Relaxed structures from a DFT study of these cases:
- the reaction Mo(CO)6 → Mo(CO)5* + CO on β-Si3N4(0001) with 6.0 OH and 6.0 NH per nm²
- Mo(CO)6 adsorbed on β-Si3N4(0001) with 6.0 OH and 6.0 NH per nm²

They can include metastable forms and reference structures, such as a clean host or a free molecule. Learned potentials proposed many of the starting structures, and made any amorphous part.

A slab (C6H36MoN60O15Si45), relaxed in r2SCAN+rVV10 with the first 60 atoms held:
163
Lattice="13.1581 0 0 -6.5791 11.3953 0 0 0 30" pbc="T T F"
H 10.907 0.976 6
H 6.859 1.361 6
H 1.971 1.461 6
H 4.328 4.775 6
H 0.28 5.159 6
H 8.55 5.26 6
H -2.251 8.573 6
H 6.859 8.958 6
H 1.971 9.058 6
H 4.546 1.866 6.36
H -0.657 2.727 6.36
H 9.268 3.005 6.359
H -2.033 5.664 6.36
H 5.922 6.525 6.36
H 2.69 6.803 6.359
H 4.546 9.463 6.36
H -0.657 10.323 6.36
H -3.89 10.602 6.359
N 8.772 0 7.197
Si 10.487 0.212 7.197
Si 7.731 1.378 7.197
Si 1.52 2.207 7.197
N -0.203 2.392 7.197
N 4.609 2.426 7.197
N 8.752 2.779 7.197
N 2.193 3.798 7.197
Si 3.908 4.011 7.197
Si 1.152 5.177 7.197
Si 8.099 6.006 7.197
N -1.97 6.225 7.197
N 6.376 6.19 7.197
N 2.173 6.577 7.197
N -4.386 7.597 7.197
Si -2.672 7.809 7.197
Si 7.731 8.975 7.197
Si 1.52 9.804 7.197
N -0.203 9.989 7.197
N 4.609 10.023 7.197
N -4.406 10.375 7.197
N 4.386 0 8.649
N 10.985 1.02 8.649
N 1.97 1.372 8.649
N 6.782 1.406 8.649
Si 5.059 1.591 8.649
Si -1.152 2.42 8.649
Si 9.251 3.586 8.649
N -2.193 3.798 8.649
N 4.406 4.818 8.649
N 0.203 5.205 8.649
N 8.549 5.171 8.649
Si -1.52 5.39 8.649
Si 5.427 6.218 8.649
Si 2.672 7.384 8.649
N 4.386 7.597 8.649
N -2.173 8.617 8.649
N 1.97 8.969 8.649
N 6.782 9.003 8.649
Si 5.059 9.188 8.649
Si -1.152 10.017 8.649
Si -3.908 11.183 8.649
N 8.772 0 10.115
Si 10.491 0.199 10.098
Si 7.74 1.39 10.098
Si 1.504 2.209 10.098
N -0.221 2.397 10.099
N 4.614 2.409 10.099
N 8.764 2.792 10.1
N 2.193 3.798 10.123
Si 3.913 3.997 10.098
Si 1.16 5.189 10.099
Si 8.083 6.008 10.098
N -1.967 6.206 10.101
N 6.357 6.197 10.1
N 2.186 6.59 10.099
N -4.386 7.597 10.12
Si -2.665 7.795 10.098
Si 7.74 8.988 10.098
Si 1.505 9.806 10.098
N -0.221 9.993 10.1
N 4.614 10.007 10.1
N -4.392 10.388 10.1
N 10.992 0.997 11.548
N 1.947 1.377 11.548
N 6.798 1.425 11.548
N 4.413 4.796 11.548
N 0.218 5.223 11.548
N 1.946 8.974 11.548
N 6.8 9.026 11.55
Si 5.079 1.588 11.563
Si -1.164 2.404 11.563
Si 9.241 3.603 11.565
N 8.52 5.174 11.55
Si -1.502 5.383 11.564
Si 5.412 6.206 11.564
Si 2.664 7.403 11.564
N -2.162 8.59 11.55
Si 5.079 9.187 11.565
Si -1.162 10 11.565
Si -3.911 11.202 11.564
N 10.962 3.797 11.664
N 4.385 7.6 11.665
N -2.19 11.394 11.665
Si 10.469 0.226 13.015
Si 7.727 1.357 13.016
Si 1.537 2.215 13.015
N -0.162 2.415 12.958
N 4.568 2.451 12.959
N 8.748 2.737 12.974
Si 3.891 4.022 13.015
Si 1.149 5.158 13.016
Si 8.114 6.016 13.016
N -2.013 6.24 12.971
N 6.41 6.22 12.971
N 2.172 6.529 12.959
Si -2.689 7.818 13.017
Si 7.732 8.957 13.016
Si 1.54 9.813 13.015
N -0.165 10.006 12.974
N 4.576 10.048 12.974
N -4.399 10.331 12.971
N 8.772 0 13.124
N -4.386 7.597 13.144
N 2.193 3.798 13.165
H 9.518 2.642 13.637
H -2.482 5.619 13.631
H 6.107 6.936 13.631
H 4.109 9.429 13.637
H -3.626 10.235 13.631
H -0.468 10.72 13.637
H 4.154 1.832 13.654
H -0.491 3.082 13.654
H 2.914 6.48 13.655
H 1.869 0.425 14.226
H 8.45 4.237 14.245
H 5.276 5.204 14.226
H -0.567 5.765 14.227
H -1.316 8.998 14.246
H 6.023 9.555 14.246
O 10.884 1.093 14.333
O 6.769 1.284 14.334
O 2.052 1.375 14.318
O 4.361 4.889 14.317
O 0.165 5.131 14.319
O 8.638 5.187 14.321
O -2.232 8.686 14.321
O 6.752 8.918 14.321
O 2.084 9.02 14.333
H 11.809 1.368 14.371
H 6.066 1.946 14.37
H 1.862 8.08 14.37
O 4.414 2.312 16.112
O -0.194 2.625 16.112
O 2.377 6.459 16.113
C 3.607 2.852 16.715
C 0.678 3.054 16.714
C 2.314 5.491 16.718
Mo 2.2 3.797 17.87
C 2.086 2.117 19.05
C 3.708 4.531 19.06
C 0.807 4.73 19.062
O 2.024 1.183 19.702
O 4.544 4.938 19.721
O 0.035 5.247 19.724

A slab (C6H36MoN60O15Si45), relaxed in r2SCAN+rVV10 with the first 60 atoms held:
163
Lattice="13.1581 0 0 -6.5791 11.3953 0 0 0 30" pbc="T T F"
H 10.907 0.976 6
H 6.859 1.361 6
H 1.971 1.461 6
H 4.328 4.775 6
H 0.28 5.159 6
H 8.55 5.26 6
H -2.251 8.573 6
H 6.859 8.958 6
H 1.971 9.058 6
H 4.546 1.866 6.36
H -0.657 2.727 6.36
H 9.268 3.005 6.359
H -2.033 5.664 6.36
H 5.922 6.525 6.36
H 2.69 6.803 6.359
H 4.546 9.463 6.36
H -0.657 10.323 6.36
H -3.89 10.602 6.359
N 8.772 0 7.197
Si 10.487 0.212 7.197
Si 7.731 1.378 7.197
Si 1.52 2.207 7.197
N -0.203 2.392 7.197
N 4.609 2.426 7.197
N 8.752 2.779 7.197
N 2.193 3.798 7.197
Si 3.908 4.011 7.197
Si 1.152 5.177 7.197
Si 8.099 6.006 7.197
N -1.97 6.225 7.197
N 6.376 6.19 7.197
N 2.173 6.577 7.197
N -4.386 7.597 7.197
Si -2.672 7.809 7.197
Si 7.731 8.975 7.197
Si 1.52 9.804 7.197
N -0.203 9.989 7.197
N 4.609 10.023 7.197
N -4.406 10.375 7.197
N 4.386 0 8.649
N 10.985 1.02 8.649
N 1.97 1.372 8.649
N 6.782 1.406 8.649
Si 5.059 1.591 8.649
Si -1.152 2.42 8.649
Si 9.251 3.586 8.649
N -2.193 3.798 8.649
N 4.406 4.818 8.649
N 0.203 5.205 8.649
N 8.549 5.171 8.649
Si -1.52 5.39 8.649
Si 5.427 6.218 8.649
Si 2.672 7.384 8.649
N 4.386 7.597 8.649
N -2.173 8.617 8.649
N 1.97 8.969 8.649
N 6.782 9.003 8.649
Si 5.059 9.188 8.649
Si -1.152 10.017 8.649
Si -3.908 11.183 8.649
N 8.772 0 10.12
Si 10.493 0.198 10.098
Si 7.74 1.391 10.098
Si 1.505 2.21 10.098
N -0.221 2.396 10.1
N 4.614 2.41 10.1
N 8.766 2.791 10.1
N 2.193 3.798 10.115
Si 3.912 3.997 10.098
Si 1.161 5.188 10.098
Si 8.084 6.008 10.098
N -1.965 6.208 10.099
N 6.358 6.195 10.099
N 2.185 6.59 10.1
N -4.386 7.597 10.123
Si -2.666 7.796 10.098
Si 7.739 8.988 10.098
Si 1.504 9.806 10.098
N -0.222 9.995 10.101
N 4.613 10.005 10.101
N -4.393 10.388 10.099
N 1.946 1.377 11.548
N 4.414 4.795 11.548
N 0.219 5.223 11.548
N 8.526 5.175 11.549
N -2.166 8.595 11.549
N 6.798 9.021 11.549
N 10.996 0.993 11.55
N 6.8 1.429 11.55
Si 5.079 1.59 11.565
Si -1.162 2.403 11.565
Si 9.247 3.605 11.563
Si -1.5 5.387 11.563
Si 5.415 6.203 11.563
Si 2.662 7.402 11.565
N 1.941 8.973 11.55
Si 5.077 9.181 11.564
Si -1.167 10.005 11.563
Si -3.915 11.201 11.563
N 4.386 0.003 11.664
N -2.19 3.797 11.664
N 4.383 7.595 11.664
Si 10.47 0.221 13.016
Si 7.732 1.36 13.016
Si 1.54 2.216 13.015
N -0.166 2.41 12.973
N 4.575 2.45 12.974
N 8.76 2.734 12.971
Si 3.89 4.024 13.015
Si 1.149 5.155 13.015
Si 8.116 6.014 13.016
N -2.011 6.249 12.959
N 6.417 6.214 12.959
N 2.169 6.535 12.974
Si -2.688 7.821 13.016
Si 7.729 8.956 13.016
Si 1.535 9.815 13.016
N -0.169 10.018 12.971
N 4.566 10.039 12.971
N -4.406 10.328 12.959
N 8.772 0 13.144
N 2.193 3.798 13.123
N -4.386 7.597 13.165
H 4.107 1.831 13.636
H 9.533 2.638 13.63
H -0.468 3.124 13.637
H 2.939 6.44 13.637
H 4.097 9.418 13.631
H -0.472 10.735 13.63
H -2.424 5.631 13.654
H 6.089 6.883 13.654
H -3.663 10.277 13.653
H 11.842 1.401 14.245
H 6.022 1.958 14.244
H 8.448 4.224 14.226
H 1.871 8.036 14.245
H -1.303 9.004 14.225
H 6.012 9.564 14.226
O 10.926 1.089 14.321
O 6.752 1.322 14.321
O 2.082 1.422 14.332
O 4.306 4.891 14.333
O 0.191 5.081 14.333
O 8.631 5.174 14.319
O -2.217 8.686 14.319
O 6.744 8.931 14.319
O 2.059 8.985 14.321
H 1.86 0.481 14.364
H 5.231 5.169 14.366
H -0.51 5.745 14.371
O -2.171 6.109 16.119
O 6.373 6.427 16.121
O -4.201 10.254 16.124
C -2.98 6.646 16.723
C 7.247 6.854 16.722
C -4.266 9.284 16.727
Mo 8.772 7.591 17.878
C 8.648 5.915 19.063
C -2.878 8.322 19.07
C 7.389 8.534 19.072
O 8.579 4.984 19.719
O -2.046 8.727 19.736
O 6.626 9.063 19.735

A slab (C6H36MoN60O15Si45), relaxed in r2SCAN+rVV10 with the first 60 atoms held:
163
Lattice="13.1581 0 0 -6.5791 11.3953 0 0 0 30" pbc="T T F"
H 10.907 0.976 6
H 6.859 1.361 6
H 1.971 1.461 6
H 4.328 4.775 6
H 0.28 5.159 6
H 8.55 5.26 6
H -2.251 8.573 6
H 6.859 8.958 6
H 1.971 9.058 6
H 4.546 1.866 6.36
H -0.657 2.727 6.36
H 9.268 3.005 6.359
H -2.033 5.664 6.36
H 5.922 6.525 6.36
H 2.69 6.803 6.359
H 4.546 9.463 6.36
H -0.657 10.323 6.36
H -3.89 10.602 6.359
N 8.772 0 7.197
Si 10.487 0.212 7.197
Si 7.731 1.378 7.197
Si 1.52 2.207 7.197
N -0.203 2.392 7.197
N 4.609 2.426 7.197
N 8.752 2.779 7.197
N 2.193 3.798 7.197
Si 3.908 4.011 7.197
Si 1.152 5.177 7.197
Si 8.099 6.006 7.197
N -1.97 6.225 7.197
N 6.376 6.19 7.197
N 2.173 6.577 7.197
N -4.386 7.597 7.197
Si -2.672 7.809 7.197
Si 7.731 8.975 7.197
Si 1.52 9.804 7.197
N -0.203 9.989 7.197
N 4.609 10.023 7.197
N -4.406 10.375 7.197
N 4.386 0 8.649
N 10.985 1.02 8.649
N 1.97 1.372 8.649
N 6.782 1.406 8.649
Si 5.059 1.591 8.649
Si -1.152 2.42 8.649
Si 9.251 3.586 8.649
N -2.193 3.798 8.649
N 4.406 4.818 8.649
N 0.203 5.205 8.649
N 8.549 5.171 8.649
Si -1.52 5.39 8.649
Si 5.427 6.218 8.649
Si 2.672 7.384 8.649
N 4.386 7.597 8.649
N -2.173 8.617 8.649
N 1.97 8.969 8.649
N 6.782 9.003 8.649
Si 5.059 9.188 8.649
Si -1.152 10.017 8.649
Si -3.908 11.183 8.649
N 8.771 0 10.119
Si 10.493 0.195 10.098
Si 7.74 1.392 10.098
Si 1.502 2.207 10.095
N -0.222 2.393 10.1
N 4.614 2.412 10.102
N 8.765 2.791 10.098
N 2.19 3.796 10.121
Si 3.909 3.999 10.1
Si 1.16 5.189 10.096
Si 8.089 6.009 10.097
N -1.962 6.209 10.099
N 6.36 6.191 10.101
N 2.184 6.589 10.098
N -4.385 7.6 10.116
Si -2.665 7.797 10.099
Si 7.738 8.987 10.102
Si 1.504 9.807 10.098
N -0.222 9.996 10.1
N 4.615 10.002 10.103
N -4.392 10.387 10.099
N 10.992 0.991 11.549
N 1.941 1.371 11.544
N 0.219 5.223 11.547
N 8.556 5.187 11.539
N 6.8 1.432 11.55
Si 5.081 1.589 11.564
Si -1.169 2.398 11.561
Si 9.248 3.609 11.558
N 4.395 4.802 11.557
Si -1.502 5.382 11.56
Si 5.421 6.202 11.569
Si 2.665 7.406 11.559
N -2.158 8.591 11.551
N 1.938 8.974 11.551
N 6.801 9.024 11.556
Si 5.081 9.18 11.571
Si -1.164 10.004 11.565
Si -3.912 11.195 11.561
N 4.386 0.003 11.663
N -2.189 3.794 11.657
N 4.383 7.594 11.661
N 6.436 6.176 12.931
Si 10.467 0.22 13.018
Si 7.737 1.367 13.015
Si 1.526 2.213 13.002
N -0.172 2.411 12.966
N 4.565 2.446 12.976
N 8.764 2.737 12.96
Si 3.886 4.022 13.009
Si 1.146 5.155 13.011
Si 8.119 6.012 13.011
N -2.003 6.233 12.971
N 2.171 6.532 12.964
Si -2.682 7.81 13.016
Si 7.727 8.941 13.03
Si 1.533 9.817 13.018
N -0.171 10.022 12.973
N 4.572 10.044 12.972
N -4.394 10.325 12.972
N 8.769 0.002 13.144
N 2.185 3.79 13.148
N -4.376 7.592 13.14
H 4.089 1.812 13.618
H 9.526 2.662 13.632
H -0.489 3.108 13.638
H -2.482 5.614 13.625
H 2.95 6.452 13.616
H -3.609 10.212 13.615
H -0.483 10.728 13.641
H 4.141 9.422 13.655
H 5.968 6.401 13.8
H 1.904 0.405 14.141
H 6.024 1.976 14.22
H -0.56 5.749 14.243
H 1.855 8.032 14.233
O 10.902 1.09 14.329
H 11.836 1.342 14.318
O 2.049 1.361 14.295
O 6.763 1.353 14.323
H 8.418 4.253 14.277
O 4.356 4.925 14.303
O 0.177 5.12 14.326
O 8.648 5.194 14.323
O -2.224 8.661 14.329
H -1.32 9.004 14.253
O 2.048 8.98 14.321
H 6.081 9.603 14.318
O 6.79 8.945 14.36
H 3.901 4.69 15.12
O -2.116 11.291 15.553
O 0.041 0.165 16.357
C 3.83 0.189 16.459
O 2.856 3.694 16.624
C 0.983 0.4 16.956
C 2.768 2.674 17.142
Mo 2.687 0.842 18.023
C -3.922 10.348 18.866
C 4.386 1.291 19.088
O -3.932 9.307 19.328
C 1.535 1.605 19.552
O 5.328 1.554 19.675
O 0.904 2.054 20.389

A slab (C6H36MoN60O15Si45), relaxed in r2SCAN+rVV10 with the first 60 atoms held:
163
Lattice="13.1581 0 0 -6.5791 11.3953 0 0 0 30" pbc="T T F"
H 10.907 0.976 6
H 6.859 1.361 6
H 1.971 1.461 6
H 4.328 4.775 6
H 0.28 5.159 6
H 8.55 5.26 6
H -2.251 8.573 6
H 6.859 8.958 6
H 1.971 9.058 6
H 4.546 1.866 6.36
H -0.657 2.727 6.36
H 9.268 3.005 6.359
H -2.033 5.664 6.36
H 5.922 6.525 6.36
H 2.69 6.803 6.359
H 4.546 9.463 6.36
H -0.657 10.323 6.36
H -3.89 10.602 6.359
N 8.772 0 7.197
Si 10.487 0.212 7.197
Si 7.731 1.378 7.197
Si 1.52 2.207 7.197
N -0.203 2.392 7.197
N 4.609 2.426 7.197
N 8.752 2.779 7.197
N 2.193 3.798 7.197
Si 3.908 4.011 7.197
Si 1.152 5.177 7.197
Si 8.099 6.006 7.197
N -1.97 6.225 7.197
N 6.376 6.19 7.197
N 2.173 6.577 7.197
N -4.386 7.597 7.197
Si -2.672 7.809 7.197
Si 7.731 8.975 7.197
Si 1.52 9.804 7.197
N -0.203 9.989 7.197
N 4.609 10.023 7.197
N -4.406 10.375 7.197
N 4.386 0 8.649
N 10.985 1.02 8.649
N 1.97 1.372 8.649
N 6.782 1.406 8.649
Si 5.059 1.591 8.649
Si -1.152 2.42 8.649
Si 9.251 3.586 8.649
N -2.193 3.798 8.649
N 4.406 4.818 8.649
N 0.203 5.205 8.649
N 8.549 5.171 8.649
Si -1.52 5.39 8.649
Si 5.427 6.218 8.649
Si 2.672 7.384 8.649
N 4.386 7.597 8.649
N -2.173 8.617 8.649
N 1.97 8.969 8.649
N 6.782 9.003 8.649
Si 5.059 9.188 8.649
Si -1.152 10.017 8.649
Si -3.908 11.183 8.649
N 8.772 0 10.115
Si 10.491 0.199 10.098
Si 7.74 1.39 10.098
Si 1.504 2.209 10.098
N -0.221 2.397 10.099
N 4.614 2.409 10.099
N 8.764 2.792 10.1
N 2.193 3.798 10.123
Si 3.913 3.997 10.099
Si 1.16 5.189 10.098
Si 8.083 6.008 10.098
N -1.966 6.206 10.101
N 6.357 6.197 10.101
N 2.186 6.59 10.099
N -4.386 7.597 10.12
Si -2.666 7.795 10.098
Si 7.74 8.988 10.098
Si 1.505 9.807 10.098
N -0.221 9.993 10.1
N 4.614 10.007 10.1
N -4.392 10.388 10.101
N 10.992 0.997 11.548
N 1.947 1.377 11.549
N 6.798 1.425 11.548
N 4.413 4.796 11.549
N 0.218 5.223 11.548
N 1.946 8.974 11.548
Si 5.079 1.588 11.564
Si -1.164 2.404 11.563
Si 9.241 3.603 11.565
N 8.52 5.175 11.55
Si -1.502 5.383 11.563
Si 5.412 6.206 11.564
Si 2.664 7.403 11.563
N -2.163 8.59 11.55
N 6.8 9.026 11.55
Si 5.079 9.187 11.565
Si -1.162 10 11.565
Si -3.911 11.202 11.564
N 10.962 3.797 11.664
N 4.386 7.6 11.664
N -2.19 11.394 11.664
Si 10.469 0.226 13.015
Si 7.728 1.357 13.015
Si 1.537 2.216 13.016
N -0.162 2.415 12.959
N 4.568 2.45 12.959
N 8.748 2.737 12.973
Si 3.891 4.022 13.016
Si 1.15 5.158 13.016
Si 8.114 6.016 13.016
N -2.013 6.24 12.971
N 6.41 6.22 12.971
N 2.172 6.529 12.958
Si -2.689 7.818 13.016
Si 7.732 8.957 13.017
Si 1.54 9.813 13.015
N -0.166 10.006 12.974
N 4.575 10.047 12.973
N -4.398 10.331 12.971
N 8.772 0 13.123
N -4.386 7.597 13.144
N 2.193 3.799 13.165
H 9.518 2.642 13.636
H -2.482 5.619 13.63
H 6.107 6.936 13.631
H 4.107 9.428 13.637
H -3.626 10.235 13.631
H -0.468 10.721 13.637
H 4.152 1.832 13.654
H -0.491 3.083 13.654
H 2.915 6.48 13.654
H 1.869 0.425 14.226
H 8.45 4.237 14.245
H 5.276 5.205 14.227
H -0.567 5.766 14.224
H -1.316 8.998 14.245
H 6.023 9.555 14.245
O 10.884 1.092 14.333
O 6.769 1.284 14.333
O 2.052 1.376 14.319
O 4.361 4.888 14.319
O 0.165 5.133 14.318
O 8.638 5.187 14.321
O -2.232 8.685 14.321
O 6.752 8.918 14.321
O 2.083 9.02 14.333
H 11.809 1.369 14.37
H 6.066 1.947 14.365
H 1.859 8.081 14.37
O 4.401 2.316 16.125
O -0.206 2.625 16.116
O 2.373 6.464 16.118
C 3.593 2.856 16.727
C 0.665 3.055 16.719
C 2.306 5.494 16.72
Mo 2.183 3.805 17.875
C 0.787 4.752 19.05
C 2.055 2.136 19.07
C 3.687 4.539 19.071
O 1.981 1.211 19.735
O 4.519 4.949 19.735
O 0.012 5.278 19.701

A slab (C6H36MoN60O15Si45), relaxed in r2SCAN+rVV10 with the first 60 atoms held:
163
Lattice="13.1581 0 0 -6.5791 11.3953 0 0 0 30" pbc="T T F"
H 10.907 0.976 6
H 6.859 1.361 6
H 1.971 1.461 6
H 4.328 4.775 6
H 0.28 5.159 6
H 8.55 5.26 6
H -2.251 8.573 6
H 6.859 8.958 6
H 1.971 9.058 6
H 4.546 1.866 6.36
H -0.657 2.727 6.36
H 9.268 3.005 6.359
H -2.033 5.664 6.36
H 5.922 6.525 6.36
H 2.69 6.803 6.359
H 4.546 9.463 6.36
H -0.657 10.323 6.36
H -3.89 10.602 6.359
N 8.772 0 7.197
Si 10.487 0.212 7.197
Si 7.731 1.378 7.197
Si 1.52 2.207 7.197
N -0.203 2.392 7.197
N 4.609 2.426 7.197
N 8.752 2.779 7.197
N 2.193 3.798 7.197
Si 3.908 4.011 7.197
Si 1.152 5.177 7.197
Si 8.099 6.006 7.197
N -1.97 6.225 7.197
N 6.376 6.19 7.197
N 2.173 6.577 7.197
N -4.386 7.597 7.197
Si -2.672 7.809 7.197
Si 7.731 8.975 7.197
Si 1.52 9.804 7.197
N -0.203 9.989 7.197
N 4.609 10.023 7.197
N -4.406 10.375 7.197
N 4.386 0 8.649
N 10.985 1.02 8.649
N 1.97 1.372 8.649
N 6.782 1.406 8.649
Si 5.059 1.591 8.649
Si -1.152 2.42 8.649
Si 9.251 3.586 8.649
N -2.193 3.798 8.649
N 4.406 4.818 8.649
N 0.203 5.205 8.649
N 8.549 5.171 8.649
Si -1.52 5.39 8.649
Si 5.427 6.218 8.649
Si 2.672 7.384 8.649
N 4.386 7.597 8.649
N -2.173 8.617 8.649
N 1.97 8.969 8.649
N 6.782 9.003 8.649
Si 5.059 9.188 8.649
Si -1.152 10.017 8.649
Si -3.908 11.183 8.649
N 8.772 0 10.12
Si 10.493 0.199 10.099
Si 7.741 1.391 10.099
Si 1.504 2.21 10.098
N -0.222 2.399 10.101
N 4.614 2.408 10.1
N 8.767 2.792 10.101
N 2.193 3.799 10.12
Si 3.914 3.996 10.099
Si 1.161 5.189 10.098
Si 8.083 6.007 10.098
N -1.965 6.207 10.102
N 6.357 6.195 10.101
N 2.187 6.589 10.1
N 8.771 7.596 10.116
Si -2.667 7.795 10.097
Si 7.739 8.987 10.098
Si 1.504 9.807 10.097
N -0.221 9.992 10.099
N 4.614 10.006 10.1
N -4.393 10.387 10.098
N 1.943 1.375 11.547
N 6.801 1.43 11.55
N -2.167 8.592 11.548
N 1.946 8.974 11.546
N 6.799 9.026 11.549
N 10.996 0.995 11.551
Si 5.081 1.582 11.561
Si -1.165 2.406 11.565
Si 9.244 3.605 11.566
N 4.418 4.79 11.553
N 0.222 5.228 11.552
N 8.519 5.174 11.55
Si -1.499 5.39 11.568
Si 5.414 6.204 11.566
Si 2.667 7.405 11.562
Si 5.079 9.185 11.565
Si -1.164 9.998 11.564
Si -3.911 11.202 11.559
N -2.193 3.802 11.668
N 4.386 7.596 11.661
N -2.192 11.393 11.656
Si 10.472 0.22 13.019
Si 7.73 1.359 13.019
Si 1.538 2.213 13.016
N -0.165 2.419 12.969
N 4.567 2.434 12.968
N 8.757 2.734 12.971
Si 3.894 4.009 13.015
Si 1.158 5.154 13.014
Si 8.112 6.018 13.016
N 6.406 6.217 12.977
N -1.999 6.251 12.978
N 2.184 6.533 12.973
Si -2.692 7.822 13.015
Si 7.735 8.96 13.013
Si 1.535 9.82 13.01
N -0.163 10.011 12.957
N 4.57 10.04 12.972
N -4.394 10.332 12.963
N 8.775 0.003 13.146
N 2.196 3.795 13.142
N 8.77 7.596 13.127
H 4.104 1.813 13.631
H 9.526 2.643 13.634
H -0.472 3.127 13.636
H -2.465 5.632 13.642
H 2.967 6.433 13.62
H 6.1 6.93 13.641
H 4.122 9.416 13.643
H -3.626 10.243 13.628
H -0.503 10.663 13.661
H 1.871 0.429 14.235
H 5.259 5.209 14.237
H 1.885 8.027 14.183
O 10.929 1.089 14.323
O 6.754 1.324 14.326
O 2.061 1.378 14.315
H 11.848 1.392 14.255
H 6.026 1.961 14.255
H 8.451 4.242 14.251
O 4.354 4.864 14.327
O 0.184 5.112 14.326
O 8.642 5.191 14.32
H -0.535 5.762 14.264
O -2.29 8.698 14.331
O 6.781 8.925 14.331
O 2.051 8.979 14.309
H 6.035 9.54 14.28
H -1.346 8.863 14.44
O 4.428 7.602 15.479
O -0.085 7.621 16.106
C 3.713 7.247 16.302
O 2.242 3.704 16.518
C 0.827 7.261 16.698
C 2.316 4.755 16.948
Mo 2.446 6.644 17.779
C 2.572 8.521 18.597
C 4.068 6.042 18.899
O 2.643 9.571 19.04
C 1.182 6.062 19.301
O 4.967 5.717 19.521
O 0.482 5.753 20.147

A slab (C6H36MoN60O15Si45), relaxed in r2SCAN+rVV10 with the first 60 atoms held:
163
Lattice="13.1581 0 0 -6.5791 11.3953 0 0 0 30" pbc="T T F"
H 10.907 0.976 6
H 6.859 1.361 6
H 1.971 1.461 6
H 4.328 4.775 6
H 0.28 5.159 6
H 8.55 5.26 6
H -2.251 8.573 6
H 6.859 8.958 6
H 1.971 9.058 6
H 4.546 1.866 6.36
H -0.657 2.727 6.36
H 9.268 3.005 6.359
H -2.033 5.664 6.36
H 5.922 6.525 6.36
H 2.69 6.803 6.359
H 4.546 9.463 6.36
H -0.657 10.323 6.36
H -3.89 10.602 6.359
N 8.772 0 7.197
Si 10.487 0.212 7.197
Si 7.731 1.378 7.197
Si 1.52 2.207 7.197
N -0.203 2.392 7.197
N 4.609 2.426 7.197
N 8.752 2.779 7.197
N 2.193 3.798 7.197
Si 3.908 4.011 7.197
Si 1.152 5.177 7.197
Si 8.099 6.006 7.197
N -1.97 6.225 7.197
N 6.376 6.19 7.197
N 2.173 6.577 7.197
N -4.386 7.597 7.197
Si -2.672 7.809 7.197
Si 7.731 8.975 7.197
Si 1.52 9.804 7.197
N -0.203 9.989 7.197
N 4.609 10.023 7.197
N -4.406 10.375 7.197
N 4.386 0 8.649
N 10.985 1.02 8.649
N 1.97 1.372 8.649
N 6.782 1.406 8.649
Si 5.059 1.591 8.649
Si -1.152 2.42 8.649
Si 9.251 3.586 8.649
N -2.193 3.798 8.649
N 4.406 4.818 8.649
N 0.203 5.205 8.649
N 8.549 5.171 8.649
Si -1.52 5.39 8.649
Si 5.427 6.218 8.649
Si 2.672 7.384 8.649
N 4.386 7.597 8.649
N -2.173 8.617 8.649
N 1.97 8.969 8.649
N 6.782 9.003 8.649
Si 5.059 9.188 8.649
Si -1.152 10.017 8.649
Si -3.908 11.183 8.649
Si 10.496 0.198 10.098
Si 7.74 1.385 10.099
Si 1.506 2.208 10.101
N -0.22 2.398 10.098
N 4.618 2.415 10.1
N 8.763 2.789 10.101
N 2.19 3.798 10.115
Si 3.909 4.001 10.097
Si 1.16 5.188 10.099
Si 8.082 6.008 10.097
N -1.968 6.206 10.099
N 6.357 6.196 10.099
N 2.182 6.592 10.1
N -4.387 7.597 10.124
Si -2.666 7.796 10.098
Si 7.742 8.99 10.099
Si 1.506 9.805 10.097
N -0.219 9.992 10.098
N 4.617 10.006 10.101
N -4.39 10.389 10.101
N 2.197 11.393 10.12
N 11 0.996 11.548
N 4.386 4.819 11.539
N 0.218 5.229 11.549
N 8.52 5.171 11.547
N -2.164 8.592 11.549
N 1.947 8.974 11.548
N 1.945 1.376 11.551
N 6.802 1.406 11.556
Si 5.077 1.597 11.567
Si -1.157 2.408 11.564
Si 9.245 3.604 11.562
Si -1.501 5.387 11.563
Si 5.408 6.206 11.56
Si 2.665 7.401 11.564
N 6.803 9.025 11.552
Si 5.083 9.184 11.564
Si -1.165 10.003 11.559
Si -3.907 11.206 11.566
N 4.393 0.002 11.658
N -2.193 3.798 11.665
N 4.385 7.602 11.664
N 4.585 2.488 12.927
Si 10.484 0.221 13.013
Si 7.733 1.354 13.006
Si 1.555 2.218 13.026
N -0.158 2.422 12.966
N 8.761 2.731 12.98
Si 3.888 4.028 13.011
Si 1.147 5.161 13.018
Si 8.109 6.016 13.01
N -2.013 6.247 12.962
N 6.41 6.221 12.959
N 2.168 6.543 12.976
Si -2.689 7.82 13.017
Si 7.735 8.959 13.02
Si 1.543 9.815 13.011
N -0.162 10.014 12.964
N 4.579 10.041 12.974
N -4.393 10.328 12.966
N 8.787 0 13.142
N 2.189 3.808 13.138
N 8.771 7.593 13.162
H 9.555 2.609 13.611
H -0.46 3.139 13.626
H -2.443 5.627 13.645
H 2.943 6.438 13.633
H 6.089 6.902 13.645
H 4.112 9.42 13.635
H -3.631 10.256 13.639
H -0.479 10.723 13.623
H 4.611 1.964 13.793
H 8.456 4.191 14.136
H 11.851 1.419 14.227
H 1.879 8.04 14.241
H -1.307 8.993 14.236
H 6.032 9.573 14.247
H 1.842 0.444 14.27
O 10.937 1.098 14.315
O 6.699 1.309 14.285
O 2.027 1.392 14.346
O 4.321 4.893 14.328
O 0.177 5.108 14.331
O 8.613 5.142 14.299
H 5.248 5.173 14.309
H -0.531 5.767 14.323
O -2.227 8.693 14.318
O 6.762 8.938 14.33
O 2.059 8.991 14.323
H 7.132 1.294 15.145
O -2.185 6.09 16.171
O 6.359 6.437 16.185
O 8.362 2.555 16.477
C -3.048 5.815 16.867
C 7.176 6.04 16.876
C 8.451 3.514 17.101
Mo 8.596 5.258 18.138
C 8.737 7.076 19.108
C 9.985 4.436 19.413
C 7.102 4.661 19.418
O -4.346 8.087 19.628
O 10.748 3.974 20.124
O 6.275 4.324 20.128
